Relaxed structures from a DFT study of these cases:
- the reaction Zr(NMe2)2* + F* + HNMe2(g) → Zr(NMe2)3* + HF(g) at a top Zr atom (originally bonded to already come out onto the surface, 6.4 Å from its site, and has 6 F) on fluorinated monoclinic ZrO2(-111), with 18.0 F per nm²
- the reaction Zr(NMe2)3* + F* → Zr vacancy + ZrF(NMe2)3(g) at a top Zr atom (originally bonded to already come out onto the surface, 6.4 Å from its site, and has 6 F) on fluorinated monoclinic ZrO2(-111), with 18.0 F per nm²
- the reaction Zr* + 4 F* → Zr vacancy + ZrF4(g) at a top Zr atom (originally bonded to already come out onto the surface, 6.4 Å from its site, and has 6 F) on fluorinated monoclinic ZrO2(-111), with 18.0 F per nm²
- the reaction Zr* + 4 F* + 3 HNMe2(g) → Zr vacancy + ZrF(NMe2)3(g) + 3 HF(g) at a top Zr atom (originally bonded to already come out onto the surface, 6.4 Å from its site, and has 6 F) on fluorinated monoclinic ZrO2(-111), with 18.0 F per nm²
- the reaction Zr(NMe2)2* + F* + Ga(NMe2)3(g) → Zr(NMe2)3* + GaF(NMe2)2(g) at a top Zr atom (originally bonded to already come out onto the surface, 6.4 Å from its site, and has 6 F) on fluorinated monoclinic ZrO2(-111), with 18.0 F per nm²
- the reaction Zr* + 4 F* + 3 Ga(NMe2)3(g) → Zr vacancy + ZrF(NMe2)3(g) + 3 GaF(NMe2)2(g) at a top Zr atom (originally bonded to already come out onto the surface, 6.4 Å from its site, and has 6 F) on fluorinated monoclinic ZrO2(-111), with 18.0 F per nm²
- a top Zr atom (originally bonded to already come out onto the surface, 6.4 Å from its site, and has 6 F) carrying 2 NMe2 (the surface has 2 F fewer) on fluorinated monoclinic ZrO2(-111), with 18.0 F per nm²
- a top Zr atom (originally bonded to already come out onto the surface, 6.4 Å from its site, and has 6 F) carrying 3 NMe2 (the surface has 3 F fewer) on fluorinated monoclinic ZrO2(-111), with 18.0 F per nm²

They can include metastable forms and reference structures, such as a clean host or a free molecule. Learned potentials proposed many of the starting structures, and made any amorphous part.

A slab (C6F45H18N3O48Zr36), relaxed in r2SCAN+rVV10 with the first 48 atoms held:
156
Lattice="11.9703 0 0 -4.9808 11.1149 0 0 0 30" pbc="T T F"
F 9.416 1.998 6.005
F 3.769 5.708 6.004
F -1.879 9.416 6
F 6.556 1.361 6.582
F 0.907 5.067 6.582
F 7.224 8.771 6.582
F 2.499 2.951 6.812
F 8.819 6.657 6.812
F 3.168 10.36 6.813
F -0.054 2.424 6.918
F 6.268 6.127 6.92
F 0.618 9.832 6.919
F 1.662 0.015 7.116
F 7.983 3.722 7.116
F 2.332 7.427 7.116
F 10.669 0.321 7.457
F 5.018 4.027 7.457
F -0.633 7.733 7.457
Zr 9.733 2.516 7.792
Zr 4.082 6.221 7.793
Zr -1.568 9.925 7.79
O 4.276 0.652 7.855
O -1.375 4.358 7.854
O 4.945 8.062 7.856
Zr 6.382 0.217 8.083
Zr 0.73 3.923 8.081
Zr 7.05 7.628 8.082
Zr 3.832 2.529 8.253
Zr -1.818 6.235 8.253
Zr 4.502 9.94 8.254
F 8.421 0.907 8.529
F 2.77 4.612 8.528
F -2.88 8.319 8.529
Zr 0.496 0.382 8.725
Zr 6.815 4.087 8.724
Zr 1.165 7.793 8.724
F 1.828 2.098 8.913
F 8.149 5.802 8.914
F 2.499 9.507 8.915
O 5.924 2.207 8.965
O 0.273 5.912 8.964
O 6.593 9.617 8.966
O -0.662 2.122 9.224
O 5.658 5.827 9.225
O 0.008 9.533 9.225
O 8.57 3.279 9.473
O 2.92 6.984 9.473
O -2.73 10.69 9.473
O 3.832 2.978 10.203
O -1.806 6.619 10.209
O 4.526 10.388 10.174
O 6.591 0.244 10.489
O 0.985 3.904 10.512
O 7.365 7.654 10.521
O 0.249 0.28 10.805
O 6.535 4.012 10.844
O 0.885 7.712 10.832
Zr 5.515 2.051 11.148
Zr -0.061 5.695 11.131
Zr 6.211 9.419 11.108
O 4.936 7.861 11.208
Zr -0.319 2.29 11.339
Zr 0.384 9.761 11.334
O 4.213 0.467 11.397
Zr 6.052 6.069 11.367
O 9.671 1.738 11.507
O -1.34 4.11 11.516
Zr 2.969 7.255 11.54
Zr -2.707 10.971 11.53
Zr 8.59 3.565 11.562
O 4.107 5.443 11.624
O -1.604 9.168 11.607
Zr 8.378 0.18 11.681
Zr -2.873 7.541 11.74
Zr 2.759 3.89 11.783
O 2.451 9.345 11.996
O 1.763 1.956 12.122
O 8.127 5.619 12.065
O 7.271 1.983 12.317
O 1.702 5.684 12.283
O -4.004 9.41 12.397
O 5.15 10.345 12.609
O 4.398 2.906 12.716
O -1.123 6.66 12.652
O -0.381 1.449 13.366
O 6.152 6.475 13.416
O 0.523 10.108 13.393
O 8.733 3.706 13.648
O 3.52 7.692 13.555
O 8.121 0.101 13.814
O -3.189 7.366 13.911
O -2.476 11.076 13.89
O 2.322 3.721 14.022
F 6.266 3.942 14.045
F 0.939 7.576 14.019
Zr 2.343 9.291 14.152
Zr 1.369 1.81 14.269
F 0.05 5.083 14.32
Zr 7.822 5.45 14.268
Zr 10.358 0.037 14.423
F 5.601 1.464 14.518
F 6.367 8.911 14.543
Zr 7.834 2.111 14.62
Zr -1.094 6.954 14.606
Zr -3.475 9.292 14.592
Zr 4.353 3.444 14.688
O -1.43 8.932 14.918
O 4.012 5.405 14.966
Zr 1.9 5.684 15.043
Zr 4.957 7.253 15.031
Zr -0.585 10.841 14.989
O 9.598 1.571 15.26
F 4.161 9.54 15.324
F -4.619 11.066 15.298
F 3.299 1.746 15.406
F -2.388 5.661 15.493
F 0.56 2.542 15.828
F 6.71 6.199 15.806
F 2.701 7.476 15.817
F 1.217 9.95 15.771
F 7.762 3.848 15.929
F 0.239 6.641 16.152
F 7.172 1.46 16.422
F -3.719 8.776 16.408
F 5.209 3.262 16.479
F 2.02 4.689 16.635
F -1.059 10.8 16.833
F 5.105 7.74 16.873
H -1.431 3.577 17.395
H 9.311 4.812 17.714
Zr 6.934 3.025 18.083
C 9.838 3.962 18.15
H 7.192 0.013 18.305
H 4.54 5.934 18.265
H 10.323 1.374 18.533
H 4.204 4.208 18.488
N 8.905 2.94 18.587
H 6.819 6.79 18.719
N 6.21 4.768 18.85
H 0.567 10.667 18.756
C 4.784 5.051 18.867
H -1.541 4.339 18.996
C 6.412 0.157 19.055
N 6.055 1.56 19.188
C 9.6 1.839 19.221
C 6.968 5.902 19.348
H 8.034 5.67 19.379
H 8.899 1.074 19.554
H 4.081 1.195 19.849
H 4.441 5.252 19.892
H 1.804 10.872 20.009
H 10.165 2.182 20.099
C 4.992 1.726 20.16
H 4.75 2.78 20.297
H 6.656 6.161 20.369
H 5.289 1.322 21.137

A slab (C6F45H18N3O48Zr36), relaxed in r2SCAN+rVV10 with the first 48 atoms held:
156
Lattice="11.9703 0 0 -4.9808 11.1149 0 0 0 30" pbc="T T F"
F 9.416 1.998 6.005
F 3.769 5.708 6.004
F -1.879 9.416 6
F 6.556 1.361 6.582
F 0.907 5.067 6.582
F 7.224 8.771 6.582
F 2.499 2.951 6.812
F 8.819 6.657 6.812
F 3.168 10.36 6.813
F -0.054 2.424 6.918
F 6.268 6.127 6.92
F 0.618 9.832 6.919
F 1.662 0.015 7.116
F 7.983 3.722 7.116
F 2.332 7.427 7.116
F 10.669 0.321 7.457
F 5.018 4.027 7.457
F -0.633 7.733 7.457
Zr 9.733 2.516 7.792
Zr 4.082 6.221 7.793
Zr -1.568 9.925 7.79
O 4.276 0.652 7.855
O -1.375 4.358 7.854
O 4.945 8.062 7.856
Zr 6.382 0.217 8.083
Zr 0.73 3.923 8.081
Zr 7.05 7.628 8.082
Zr 3.832 2.529 8.253
Zr -1.818 6.235 8.253
Zr 4.502 9.94 8.254
F 8.421 0.907 8.529
F 2.77 4.612 8.528
F -2.88 8.319 8.529
Zr 0.496 0.382 8.725
Zr 6.815 4.087 8.724
Zr 1.165 7.793 8.724
F 1.828 2.098 8.913
F 8.149 5.802 8.914
F 2.499 9.507 8.915
O 5.924 2.207 8.965
O 0.273 5.912 8.964
O 6.593 9.617 8.966
O -0.662 2.122 9.224
O 5.658 5.827 9.225
O 0.008 9.533 9.225
O 8.57 3.279 9.473
O 2.92 6.984 9.473
O -2.73 10.69 9.473
O 3.831 2.974 10.203
O -1.804 6.62 10.209
O 4.525 10.388 10.175
O 6.591 0.245 10.49
O 0.986 3.906 10.515
O 7.365 7.656 10.521
O 0.248 0.279 10.805
O 6.535 4.011 10.844
O 0.885 7.71 10.833
Zr 5.515 2.051 11.147
Zr -0.061 5.696 11.133
Zr 6.211 9.419 11.11
O 4.936 7.862 11.206
Zr -0.318 2.288 11.342
Zr 0.384 9.761 11.337
O 4.214 0.468 11.403
Zr 6.051 6.068 11.365
O 9.671 1.737 11.509
O -1.339 4.109 11.513
Zr 2.969 7.255 11.539
Zr -2.707 10.971 11.531
Zr 8.593 3.566 11.559
O 4.103 5.444 11.613
O -1.604 9.168 11.609
Zr 8.379 0.177 11.684
Zr -2.873 7.541 11.74
Zr 2.757 3.889 11.783
O 2.448 9.346 11.996
O 1.765 1.949 12.12
O 8.13 5.62 12.06
O 7.271 1.981 12.32
O 1.702 5.684 12.295
O -4.003 9.411 12.401
O 5.152 10.346 12.615
O 4.402 2.919 12.712
O -1.127 6.657 12.653
O -0.38 1.45 13.368
O 6.15 6.463 13.408
O 0.521 10.104 13.398
O 3.524 7.696 13.548
O 8.733 3.709 13.641
O 8.117 0.093 13.818
O -3.19 7.363 13.913
O -2.476 11.077 13.902
O 2.313 3.71 14.015
F 0.931 7.575 14.009
F 6.275 3.927 14.06
Zr 2.342 9.285 14.155
Zr 1.366 1.805 14.276
F 0.039 5.076 14.315
Zr 7.826 5.447 14.263
Zr 10.348 0.042 14.43
F 5.576 1.466 14.501
F 6.37 8.889 14.55
Zr 7.819 2.114 14.603
Zr -1.099 6.95 14.609
Zr -3.477 9.291 14.593
Zr 4.345 3.444 14.686
O 4 5.407 14.926
O -1.435 8.929 14.926
Zr 1.893 5.683 15.017
Zr 4.952 7.248 15.03
Zr -0.583 10.835 14.997
O 9.587 1.586 15.24
F 4.169 9.531 15.334
F -4.629 11.056 15.298
F 3.3 1.752 15.427
F -2.388 5.657 15.504
F 0.562 2.525 15.842
F 6.693 6.178 15.789
F 2.687 7.481 15.796
F 1.22 9.942 15.775
F 7.795 3.831 15.942
F 0.242 6.636 16.144
F 7.119 1.454 16.389
F -3.722 8.778 16.413
F 5.229 3.352 16.474
F 2.037 4.685 16.609
F -1.024 10.797 16.85
F 5.061 7.653 16.893
H 10.054 0.838 17.82
H 8.667 5.446 17.849
H 8.376 0.274 17.977
Zr 6.927 3 18.064
H 7.499 6.763 18.058
C 9.154 0.868 18.458
H 3.933 3.24 18.526
C 7.916 5.864 18.526
H 3.503 1.523 18.588
N 8.723 2.233 18.688
H -1.302 3.07 18.668
N 6.883 4.889 18.825
N 5.514 1.953 19.083
C 4.106 2.307 19.066
H 5.367 6.321 19.162
C 9.787 2.992 19.322
H 0.205 10.995 19.334
H 9.418 0.374 19.403
H 8.436 6.177 19.443
H 9.454 3.997 19.574
C 5.851 5.472 19.663
H 6.789 0.461 19.833
C 5.729 0.712 19.803
H 5.09 4.732 19.911
H 3.724 2.442 20.088
H 10.112 2.505 20.252
H 6.276 5.841 20.606
H 5.376 0.796 20.84

A slab (C6F45H18N3O48Zr36), relaxed in r2SCAN+rVV10 with the first 48 atoms held:
156
Lattice="11.9703 0 0 -4.9808 11.1149 0 0 0 30" pbc="T T F"
F 9.416 1.998 6.005
F 3.769 5.708 6.004
F -1.879 9.416 6
F 6.556 1.361 6.582
F 0.907 5.067 6.582
F 7.224 8.771 6.582
F 2.499 2.951 6.812
F 8.819 6.657 6.812
F 3.168 10.36 6.813
F -0.054 2.424 6.918
F 6.268 6.127 6.92
F 0.618 9.832 6.919
F 1.662 0.015 7.116
F 7.983 3.722 7.116
F 2.332 7.427 7.116
F 10.669 0.321 7.457
F 5.018 4.027 7.457
F -0.633 7.733 7.457
Zr 9.733 2.516 7.792
Zr 4.082 6.221 7.793
Zr -1.568 9.925 7.79
O 4.276 0.652 7.855
O -1.375 4.358 7.854
O 4.945 8.062 7.856
Zr 6.382 0.217 8.083
Zr 0.73 3.923 8.081
Zr 7.05 7.628 8.082
Zr 3.832 2.529 8.253
Zr -1.818 6.235 8.253
Zr 4.502 9.94 8.254
F 8.421 0.907 8.529
F 2.77 4.612 8.528
F -2.88 8.319 8.529
Zr 0.496 0.382 8.725
Zr 6.815 4.087 8.724
Zr 1.165 7.793 8.724
F 1.828 2.098 8.913
F 8.149 5.802 8.914
F 2.499 9.507 8.915
O 5.924 2.207 8.965
O 0.273 5.912 8.964
O 6.593 9.617 8.966
O -0.662 2.122 9.224
O 5.658 5.827 9.225
O 0.008 9.533 9.225
O 8.57 3.279 9.473
O 2.92 6.984 9.473
O -2.73 10.69 9.473
O 3.833 2.984 10.199
O -1.803 6.629 10.212
O 4.522 10.385 10.175
O 6.592 0.24 10.486
O 0.984 3.907 10.509
O 7.367 7.654 10.524
O 0.249 0.28 10.805
O 6.536 4.016 10.847
O 0.885 7.716 10.828
Zr 5.518 2.051 11.149
Zr -0.064 5.697 11.133
Zr 6.208 9.419 11.109
O 4.938 7.858 11.207
Zr -0.324 2.293 11.333
Zr 0.387 9.762 11.317
O 4.21 0.465 11.378
Zr 6.059 6.069 11.378
O 9.67 1.735 11.492
O -1.339 4.113 11.512
Zr 2.973 7.255 11.538
Zr -2.709 10.97 11.529
Zr 8.586 3.562 11.566
O 4.112 5.443 11.633
O -1.596 9.171 11.632
Zr 8.378 0.186 11.69
Zr -2.874 7.54 11.748
Zr 2.76 3.893 11.774
O 2.447 9.342 12.001
O 1.756 1.956 12.123
O 8.141 5.623 12.074
O 7.269 1.979 12.311
O 1.702 5.69 12.278
O -4.007 9.407 12.398
O 5.147 10.34 12.615
O 4.383 2.891 12.706
O -1.118 6.668 12.663
O -0.403 1.464 13.361
O 6.174 6.487 13.423
O 0.546 10.176 13.386
O 8.752 3.691 13.631
O 3.536 7.678 13.555
O 8.136 0.106 13.828
O -3.157 7.389 13.937
O -2.47 11.058 13.879
O 2.326 3.737 14.011
F 6.247 3.971 14.01
F 0.938 7.61 13.993
Zr 2.386 9.288 14.151
Zr 1.358 1.824 14.257
F 0.059 5.11 14.323
Zr 7.844 5.435 14.285
Zr 10.353 0.056 14.425
F 5.613 1.498 14.489
Zr -1.077 6.973 14.616
F 6.382 8.927 14.571
Zr -3.477 9.308 14.598
Zr 7.832 2.146 14.682
Zr 4.352 3.438 14.678
Zr -0.546 10.826 14.934
O 4.034 5.402 14.978
Zr 1.919 5.696 15.033
Zr 4.977 7.249 15.046
O -1.421 8.973 15.042
O 9.588 1.565 15.306
F 4.183 9.525 15.334
F -4.613 11.103 15.286
F 3.26 1.733 15.356
F -2.347 5.662 15.499
F 1.205 9.811 15.742
F 0.547 2.581 15.801
F 7.763 3.894 15.847
F 6.766 6.273 15.807
F 2.708 7.483 15.804
F 0.269 6.668 16.147
F 7.127 1.398 16.438
F -3.71 8.909 16.447
F 5.118 3.154 16.5
F 2.029 4.696 16.622
F 4.582 0.239 16.826
F 5.057 7.651 16.91
H 2.971 9.83 18.013
H 5.854 4.812 18.136
H 8.525 0.385 18.197
H 7.592 5.102 18.206
H 2.027 1.54 18.347
Zr 5.814 1.743 18.259
H 3.086 0.14 18.616
C 6.747 4.653 18.743
C 2.977 10.702 18.684
H 0.778 9.204 18.93
N 6.611 0.024 19.003
C 2.81 1.122 19.001
N 6.978 3.242 18.998
N 3.955 2.006 19.092
H 9.083 3.405 19.148
H 2.778 3.77 19.061
C 0.864 10.068 19.607
H 3.525 10.409 19.59
C 8.218 3.053 19.728
C 3.552 3.278 19.669
H 6.617 5.207 19.683
H 4.401 3.956 19.757
H -0.141 10.408 19.862
H 2.353 0.973 19.989
H 8.367 2.002 19.975
H 1.34 9.714 20.532
H 3.136 3.137 20.677
H 8.207 3.618 20.671

A slab (C6F45H18N3O48Zr36), relaxed in r2SCAN+rVV10 with the first 48 atoms held:
156
Lattice="11.9703 0 0 -4.9808 11.1149 0 0 0 30" pbc="T T F"
F 9.416 1.998 6.005
F 3.769 5.708 6.004
F -1.879 9.416 6
F 6.556 1.361 6.582
F 0.907 5.067 6.582
F 7.224 8.771 6.582
F 2.499 2.951 6.812
F 8.819 6.657 6.812
F 3.168 10.36 6.813
F -0.054 2.424 6.918
F 6.268 6.127 6.92
F 0.618 9.832 6.919
F 1.662 0.015 7.116
F 7.983 3.722 7.116
F 2.332 7.427 7.116
F 10.669 0.321 7.457
F 5.018 4.027 7.457
F -0.633 7.733 7.457
Zr 9.733 2.516 7.792
Zr 4.082 6.221 7.793
Zr -1.568 9.925 7.79
O 4.276 0.652 7.855
O -1.375 4.358 7.854
O 4.945 8.062 7.856
Zr 6.382 0.217 8.083
Zr 0.73 3.923 8.081
Zr 7.05 7.628 8.082
Zr 3.832 2.529 8.253
Zr -1.818 6.235 8.253
Zr 4.502 9.94 8.254
F 8.421 0.907 8.529
F 2.77 4.612 8.528
F -2.88 8.319 8.529
Zr 0.496 0.382 8.725
Zr 6.815 4.087 8.724
Zr 1.165 7.793 8.724
F 1.828 2.098 8.913
F 8.149 5.802 8.914
F 2.499 9.507 8.915
O 5.924 2.207 8.965
O 0.273 5.912 8.964
O 6.593 9.617 8.966
O -0.662 2.122 9.224
O 5.658 5.827 9.225
O 0.008 9.533 9.225
O 8.57 3.279 9.473
O 2.92 6.984 9.473
O -2.73 10.69 9.473
O 3.834 2.959 10.21
O -1.794 6.629 10.197
O 4.515 10.382 10.2
O 6.621 0.238 10.522
O 0.993 3.912 10.541
O 7.339 7.673 10.509
O 0.241 0.282 10.806
O 6.538 4.005 10.844
O 0.896 7.712 10.839
Zr -0.063 5.693 11.137
Zr 5.508 2.046 11.161
Zr 6.189 9.451 11.163
Zr 6.047 6.079 11.326
O 4.924 7.872 11.268
Zr 0.404 9.772 11.344
O 4.222 0.463 11.38
Zr -0.318 2.285 11.352
O 9.658 1.746 11.505
Zr 8.596 3.572 11.538
O -1.352 4.115 11.496
Zr 2.964 7.245 11.532
Zr -2.702 10.968 11.522
O 4.092 5.439 11.567
O -1.58 9.169 11.606
Zr -2.871 7.561 11.705
Zr 8.425 0.158 11.75
Zr 2.789 3.872 11.806
O 8.122 5.654 12.005
O 1.781 1.925 12.091
O 2.476 9.332 12.052
O 1.699 5.68 12.342
O 7.261 1.966 12.353
O -3.99 9.407 12.379
O -1.155 6.642 12.633
O 5.188 10.36 12.712
O 4.453 2.92 12.752
O -0.394 1.501 13.361
O 6.112 6.405 13.383
O 0.542 10.169 13.402
O 8.627 3.765 13.603
O 3.374 7.518 13.59
O 8.132 0.117 13.919
O -3.197 7.372 13.878
F 0.848 7.635 13.937
O -2.459 11.063 13.852
O 2.303 3.696 13.964
Zr 1.365 1.808 14.219
Zr 7.808 5.506 14.184
Zr 2.311 9.257 14.183
F 6.283 3.899 14.298
F 0.028 5.093 14.277
Zr 7.672 2.145 14.517
Zr 10.276 0.17 14.637
F 5.567 1.465 14.645
Zr -1.127 6.927 14.595
F 6.445 8.756 14.589
Zr -3.48 9.298 14.569
Zr 4.289 3.443 14.805
Zr 1.93 5.798 14.794
O 4.016 5.411 14.894
O -1.443 8.918 14.911
Zr 4.961 7.228 15.003
Zr -0.619 10.817 15.002
O 9.593 1.912 15.078
F 4.22 9.375 15.174
F -4.595 11.055 15.188
F 3.22 1.702 15.428
F -2.431 5.632 15.469
F 0.494 2.509 15.787
F 6.757 6.18 15.777
F 2.574 7.575 15.793
F 1.184 9.912 15.784
F 7.961 3.581 16.115
F 0.227 6.661 16.083
F 7.471 1.192 16.331
F 2.035 4.741 16.383
F -3.673 8.874 16.428
F 5.031 3.258 16.56
F 4.935 7.365 16.902
F -1.02 10.797 16.864
N 10.148 0.184 17.013
H 0.082 1.087 17.345
Zr 9.253 2.238 17.334
H 3.351 10.221 17.311
H 4.823 9.3 17.67
C 4.357 10.282 17.723
C 11.401 0.333 17.783
H 6.975 10.505 17.828
H -1.871 5.775 17.966
N -1.528 3.691 18.088
H 0.301 4.733 18.093
H 8.63 4.802 18.113
H 6.616 0.731 18.249
H 0.455 2.987 18.224
C 9.673 4.881 18.436
C -0.153 3.837 18.526
H 11.178 0.623 18.822
H 4.264 10.563 18.776
N 8.203 1.881 19.055
C 6.966 1.124 19.199
H 9.67 5.045 19.522
H 6.175 1.761 19.614
H -0.107 3.932 19.62
H 7.105 0.283 19.892
H 9.549 2.906 20.321
C 8.596 2.382 20.366
H 7.838 3.063 20.775
H 8.697 1.55 21.077

A slab (C6F45H18N3O48Zr36), relaxed in r2SCAN+rVV10 with the first 48 atoms held:
156
Lattice="11.9703 0 0 -4.9808 11.1149 0 0 0 30" pbc="T T F"
F 9.416 1.998 6.005
F 3.769 5.708 6.004
F -1.879 9.416 6
F 6.556 1.361 6.582
F 0.907 5.067 6.582
F 7.224 8.771 6.582
F 2.499 2.951 6.812
F 8.819 6.657 6.812
F 3.168 10.36 6.813
F -0.054 2.424 6.918
F 6.268 6.127 6.92
F 0.618 9.832 6.919
F 1.662 0.015 7.116
F 7.983 3.722 7.116
F 2.332 7.427 7.116
F 10.669 0.321 7.457
F 5.018 4.027 7.457
F -0.633 7.733 7.457
Zr 9.733 2.516 7.792
Zr 4.082 6.221 7.793
Zr -1.568 9.925 7.79
O 4.276 0.652 7.855
O -1.375 4.358 7.854
O 4.945 8.062 7.856
Zr 6.382 0.217 8.083
Zr 0.73 3.923 8.081
Zr 7.05 7.628 8.082
Zr 3.832 2.529 8.253
Zr -1.818 6.235 8.253
Zr 4.502 9.94 8.254
F 8.421 0.907 8.529
F 2.77 4.612 8.528
F -2.88 8.319 8.529
Zr 0.496 0.382 8.725
Zr 6.815 4.087 8.724
Zr 1.165 7.793 8.724
F 1.828 2.098 8.913
F 8.149 5.802 8.914
F 2.499 9.507 8.915
O 5.924 2.207 8.965
O 0.273 5.912 8.964
O 6.593 9.617 8.966
O -0.662 2.122 9.224
O 5.658 5.827 9.225
O 0.008 9.533 9.225
O 8.57 3.279 9.473
O 2.92 6.984 9.473
O -2.73 10.69 9.473
O 3.842 2.953 10.199
O -1.815 6.648 10.215
O 4.532 10.392 10.201
O 6.672 0.234 10.537
O 0.999 3.95 10.532
O 7.346 7.632 10.589
O 0.226 0.301 10.833
O 6.555 4.007 10.821
O 0.899 7.707 10.84
Zr 5.548 2.021 11.138
Zr -0.131 5.747 11.161
Zr 6.237 9.439 11.171
O 4.245 0.467 11.289
Zr -0.258 2.359 11.287
O -1.402 4.142 11.341
O 4.916 7.874 11.272
Zr 0.389 9.782 11.342
Zr 6.039 6.069 11.363
Zr 8.616 3.54 11.487
Zr 2.979 7.264 11.497
O 9.753 1.742 11.618
O 4.06 5.45 11.574
O -1.572 9.149 11.577
Zr -2.692 10.979 11.566
Zr 8.471 0.143 11.774
Zr 2.801 3.832 11.783
Zr -2.834 7.574 11.83
O 1.733 1.925 12.089
O 8.097 5.553 12.116
O 2.476 9.307 12.052
O 7.347 1.988 12.327
O 1.668 5.683 12.366
O -3.965 9.407 12.387
O 4.537 2.975 12.667
O -1.156 6.564 12.734
O 5.164 10.299 12.703
F -0.254 2.676 13.39
O 6.022 6.412 13.42
O 0.471 10.124 13.382
O 2.69 0.085 13.66
F 8.86 3.668 13.69
O 3.264 7.412 13.656
O 2.444 3.742 13.932
O -3.256 7.427 13.932
O 8.087 0.008 13.958
F 0.767 7.581 14.143
Zr 2.147 9.232 14.146
Zr 7.704 5.535 14.195
Zr 1.423 1.758 14.319
O 0.182 0.137 14.384
O 6.563 3.848 14.52
Zr 2.104 5.759 14.45
O 5.611 1.4 14.561
Zr 7.507 1.998 14.566
F 6.248 8.817 14.63
Zr 4.569 3.344 14.715
Zr -3.538 9.483 14.673
Zr -1.255 7.005 14.833
O -1.481 8.997 14.848
Zr 5.236 10.855 14.759
F 0.179 5.287 14.871
F 9.635 1.673 15.017
O 4.059 5.311 15.093
Zr -0.665 10.918 15.092
Zr 4.886 7.164 15.215
F 3.933 9.19 15.346
F 3.266 1.845 15.391
F 9.388 5.503 15.456
F 6.714 6.276 15.828
F 1.115 9.811 15.791
F 0.767 2.537 15.93
F 2.464 7.09 15.954
F -2.686 10.862 16.037
F -3.816 8.55 16.32
F 7.425 1.771 16.523
F -0.55 7.092 16.604
F 5.652 10.635 16.604
F 5.043 3.155 16.679
F 4.71 0.412 16.95
F 4.891 7.451 17.077
H 3.172 10.024 17.928
H 8.706 0.58 18.162
H 7.243 5.354 18.218
Zr 5.852 1.838 18.384
H 5.553 4.869 18.41
C 3.181 10.873 18.629
H 3.261 0.15 18.763
H 9.034 3.816 18.913
C 6.545 4.802 18.862
H 1.054 9.302 18.941
N 6.82 0.152 19.009
H 2.11 1.471 18.986
N 6.956 3.422 19.042
C 3.019 1.004 19.393
N 4.116 1.955 19.454
H 3.762 10.55 19.504
C 8.298 3.346 19.584
C 1.14 10.156 19.63
H 8.593 2.308 19.746
H 6.507 5.335 19.823
H 2.869 3.605 19.915
H 0.136 10.45 19.939
C 3.756 3.08 20.299
H 2.771 0.628 20.396
H 4.576 3.794 20.372
H 1.673 9.805 20.524
H 8.364 3.864 20.55
H 3.516 2.741 21.317
